Relaxed structures from a DFT study of these cases:
- Pt (Fm-3m)
- pseudomorphic Pt on bare WC(0001), ending in W

They can include metastable forms and reference structures, such as a clean host or a free molecule. Learned potentials proposed many of the starting structures, and made any amorphous part.

Whole layers (C3PtW4), relaxed in r2SCAN+rVV10 with the first 3 atoms held:
8
Lattice="2.5176 1.4536 0 -2.5176 1.4536 0 0 0 30.5" pbc="T T F"
W 0 0 2
C -0.839 1.454 3.416
W 0 0 4.833
C -0.839 1.454 6.251
W 0 0 7.669
C -0.839 1.454 9.086
W 0 0 10.483
Pt 0.839 1.453 12.629

Whole layers (C3PtW4, net moment 0.5 μB), relaxed in r2SCAN+rVV10 with the first 3 atoms held:
8
Lattice="2.5176 1.4536 0 -2.5176 1.4536 0 0 0 30.5" pbc="T T F"
W 0 0 2
C -0.839 1.454 3.416
W 0 0 4.833
C -0.839 1.454 6.25
W -2.517 1.454 7.668
C -0.838 1.454 9.092
W -2.517 1.454 10.478
Pt -0.838 1.454 12.557

Whole layers (C3PtW4), relaxed in PBEsol with the first 3 atoms held:
8
Lattice="2.5176 1.4536 0 -2.5176 1.4536 0 0 0 30.5" pbc="T T F"
W 0 0 2
C -0.839 1.454 3.416
W 0 0 4.833
C -0.839 1.453 6.243
W 2.517 1.453 7.659
C -0.839 1.453 9.076
W 0 2.906 10.463
Pt -0.84 1.453 12.532

Whole layers (C3PtW4), relaxed in rev-vdW-DF2 with the first 3 atoms held:
8
Lattice="2.5176 1.4536 0 -2.5176 1.4536 0 0 0 30.5" pbc="T T F"
W 0 0 2
C -0.839 1.454 3.416
W 0 0 4.833
C -0.839 1.453 6.255
W 2.517 1.453 7.681
C -0.84 1.453 9.109
W 2.517 1.453 10.507
Pt -0.839 1.453 12.603

Whole layers (C3PtW4), relaxed in RPBE with the first 3 atoms held:
8
Lattice="2.5176 1.4536 0 -2.5176 1.4536 0 0 0 30.5" pbc="T T F"
W 0 0 2
C -0.839 1.454 3.416
W 0 0 4.833
C -0.839 1.454 6.267
W 0 0 7.702
C -0.839 1.454 9.143
W 0.001 0.001 10.548
Pt -0.839 1.454 12.679

Whole layers (C3Pt2W4), relaxed in r2SCAN+rVV10 with the first 3 atoms held:
9
Lattice="2.5176 1.4536 0 -2.5176 1.4536 0 0 0 30.5" pbc="T T F"
W 0 0 2
C -0.839 1.454 3.416
W 0 0 4.833
C -0.839 1.454 6.249
W 0.001 0.001 7.67
C -0.838 1.454 9.09
W 0.001 0.001 10.479
Pt -0.838 1.454 12.556
Pt 0.001 0.001 14.829

Whole layers (C3Pt2W4), relaxed in r2SCAN+rVV10 with the first 3 atoms held:
9
Lattice="2.5176 1.4536 0 -2.5176 1.4536 0 0 0 30.5" pbc="T T F"
W 0 0 2
C -0.839 1.454 3.416
W 0 0 4.833
C -0.839 1.454 6.248
W 0 0 7.67
C -0.839 1.453 9.09
W 0 0 10.479
Pt -0.84 1.453 12.56
Pt 0.841 1.453 14.839

Whole layers (C3Pt2W4), relaxed in r2SCAN+rVV10 with the first 3 atoms held:
9
Lattice="2.5176 1.4536 0 -2.5176 1.4536 0 0 0 30.5" pbc="T T F"
W 0 0 2
C -0.839 1.454 3.416
W 0 0 4.833
C -0.839 1.454 6.25
W 0 0 7.672
C -0.84 1.454 9.082
W -0.001 0.001 10.484
Pt 0.839 1.455 12.624
Pt -0.001 0.002 14.893

Whole layers (C3Pt2W4), relaxed in r2SCAN+rVV10 with the first 3 atoms held:
9
Lattice="2.5176 1.4536 0 -2.5176 1.4536 0 0 0 30.5" pbc="T T F"
W 0 0 2
C -0.839 1.454 3.416
W 0 0 4.833
C -0.839 1.454 6.249
W 0 0 7.672
C -0.84 1.454 9.081
W -0.001 0 10.486
Pt 0.838 1.454 12.631
Pt -0.842 1.454 14.902

Whole layers (C3Pt2W4), relaxed in PBEsol with the first 3 atoms held:
9
Lattice="2.5176 1.4536 0 -2.5176 1.4536 0 0 0 30.5" pbc="T T F"
W 0 0 2
C -0.839 1.454 3.416
W 0 0 4.833
C -0.839 1.453 6.243
W 2.517 1.453 7.661
C -0.84 1.453 9.076
W -0.001 2.906 10.463
Pt -0.84 1.453 12.541
Pt 0.839 1.453 14.803

Whole layers (C3Pt2W4), relaxed in rev-vdW-DF2 with the first 3 atoms held:
9
Lattice="2.5176 1.4536 0 -2.5176 1.4536 0 0 0 30.5" pbc="T T F"
W 0 0 2
C -0.839 1.454 3.416
W 0 0 4.833
C -0.84 1.453 6.254
W 0 2.906 7.682
C -0.84 1.452 9.108
W -0.001 2.905 10.505
Pt -0.841 1.451 12.602
Pt 0.837 1.45 14.907

Whole layers (C3Pt2W4), relaxed in RPBE with the first 3 atoms held:
9
Lattice="2.5176 1.4536 0 -2.5176 1.4536 0 0 0 30.5" pbc="T T F"
W 0 0 2
C -0.839 1.454 3.416
W 0 0 4.833
C -0.839 1.454 6.267
W 0 0.001 7.703
C -0.839 1.454 9.141
W 0.001 0.001 10.546
Pt -0.839 1.454 12.671
Pt 0.839 1.453 15.018

Whole layers (C3Pt3W4, net moment 0.6 μB), relaxed in r2SCAN+rVV10 with the first 3 atoms held:
10
Lattice="2.5176 1.4536 0 -2.5176 1.4536 0 0 0 30.5" pbc="T T F"
W 0 0 2
C -0.839 1.454 3.416
W 0 0 4.833
C -0.839 1.454 6.249
W 0 0 7.669
C -0.839 1.454 9.091
W 0 0.001 10.481
Pt -0.839 1.454 12.577
Pt 0.84 1.454 14.856
Pt -0.839 1.454 17.052

Whole layers (C3Pt3W4, net moment 0.8 μB), relaxed in r2SCAN+rVV10 with the first 3 atoms held:
10
Lattice="2.5176 1.4536 0 -2.5176 1.4536 0 0 0 30.5" pbc="T T F"
W 0 0 2
C -0.839 1.454 3.416
W 0 0 4.833
C -0.839 1.454 6.25
W -0.001 0.001 7.669
C -0.84 1.454 9.092
W -0.001 0.001 10.48
Pt -0.84 1.455 12.579
Pt 0.837 1.455 14.855
Pt -0.002 0.002 17.028

Whole layers (C3Pt3W4, net moment 0.5 μB), relaxed in r2SCAN+rVV10 with the first 3 atoms held:
10
Lattice="2.5176 1.4536 0 -2.5176 1.4536 0 0 0 30.5" pbc="T T F"
W 0 0 2
C -0.839 1.454 3.416
W 0 0 4.833
C -0.839 1.454 6.248
W 0 0 7.67
C -0.839 1.454 9.089
W 0 0 10.48
Pt -0.839 1.454 12.57
Pt 0 0 14.83
Pt -0.839 1.454 17.019

Whole layers (C3Pt3W4, net moment 0.7 μB), relaxed in r2SCAN+rVV10 with the first 3 atoms held:
10
Lattice="2.5176 1.4536 0 -2.5176 1.4536 0 0 0 30.5" pbc="T T F"
W 0 0 2
C -0.839 1.454 3.416
W 0 0 4.833
C -0.839 1.454 6.249
W 0 0 7.67
C -0.839 1.454 9.09
W 0 0 10.479
Pt -0.839 1.454 12.573
Pt -2.518 1.453 14.826
Pt 0.839 1.453 16.996

Whole layers (C3Pt3W4, net moment 0.7 μB), relaxed in r2SCAN+rVV10 with the first 3 atoms held:
10
Lattice="2.5176 1.4536 0 -2.5176 1.4536 0 0 0 30.5" pbc="T T F"
W 0 0 2
C -0.839 1.454 3.416
W 0 0 4.833
C -0.839 1.454 6.251
W 0 0 7.671
C -0.839 1.454 9.085
W 0 0 10.484
Pt 0.839 1.454 12.655
Pt -0.84 1.455 14.913
Pt 0.838 1.455 17.111

Whole layers (C3Pt3W4, net moment 0.9 μB), relaxed in r2SCAN+rVV10 with the first 3 atoms held:
10
Lattice="2.5176 1.4536 0 -2.5176 1.4536 0 0 0 30.5" pbc="T T F"
W 0 0 2
C -0.839 1.454 3.416
W 0 0 4.833
C -0.839 1.454 6.251
W 0 0 7.67
C -0.839 1.454 9.085
W 2.517 1.453 10.482
Pt 0.838 1.453 12.657
Pt -0.841 1.453 14.908
Pt 2.516 1.453 17.081

Whole layers (C3Pt3W4, net moment 0.7 μB), relaxed in r2SCAN+rVV10 with the first 3 atoms held:
10
Lattice="2.5176 1.4536 0 -2.5176 1.4536 0 0 0 30.5" pbc="T T F"
W 0 0 2
C -0.839 1.454 3.416
W 0 0 4.833
C -0.839 1.454 6.251
W 0 0 7.672
C -0.839 1.454 9.085
W 0 0 10.484
Pt 0.839 1.455 12.646
Pt -0.002 0.003 14.897
Pt 0.837 1.457 17.075

Whole layers (C3Pt3W4, net moment 0.7 μB), relaxed in r2SCAN+rVV10 with the first 3 atoms held:
10
Lattice="2.5176 1.4536 0 -2.5176 1.4536 0 0 0 30.5" pbc="T T F"
W 0 0 2
C -0.839 1.454 3.416
W 0 0 4.833
C -0.839 1.454 6.251
W 0 0 7.671
C -0.84 1.454 9.083
W 2.517 1.454 10.482
Pt 0.837 1.454 12.652
Pt 2.514 1.454 14.887
Pt -0.844 1.454 17.049

Whole layers (C3Pt3W4), relaxed in PBEsol with the first 3 atoms held:
10
Lattice="2.5176 1.4536 0 -2.5176 1.4536 0 0 0 30.5" pbc="T T F"
W 0 0 2
C -0.839 1.454 3.416
W 0 0 4.833
C -0.839 1.454 6.244
W 2.517 1.453 7.661
C -0.839 1.453 9.075
W 2.517 1.453 10.463
Pt -0.84 1.453 12.553
Pt 2.517 1.453 14.789
Pt 0.839 1.453 16.945

Whole layers (C3Pt3W4), relaxed in rev-vdW-DF2 with the first 3 atoms held:
10
Lattice="2.5176 1.4536 0 -2.5176 1.4536 0 0 0 30.5" pbc="T T F"
W 0 0 2
C -0.839 1.454 3.416
W 0 0 4.833
C -0.839 1.454 6.255
W 0 0 7.683
C -0.839 1.454 9.108
W 0 0 10.505
Pt -0.839 1.454 12.617
Pt 0 0 14.896
Pt 0.839 1.454 17.104

Whole layers (C3Pt3W4), relaxed in RPBE with the first 3 atoms held:
10
Lattice="2.5176 1.4536 0 -2.5176 1.4536 0 0 0 30.5" pbc="T T F"
W 0 0 2
C -0.839 1.454 3.416
W 0 0 4.833
C -0.839 1.454 6.268
W 0 0 7.704
C -0.839 1.454 9.142
W 0 0 10.547
Pt -0.839 1.454 12.687
Pt 0 0 15.016
Pt 0.84 1.454 17.275
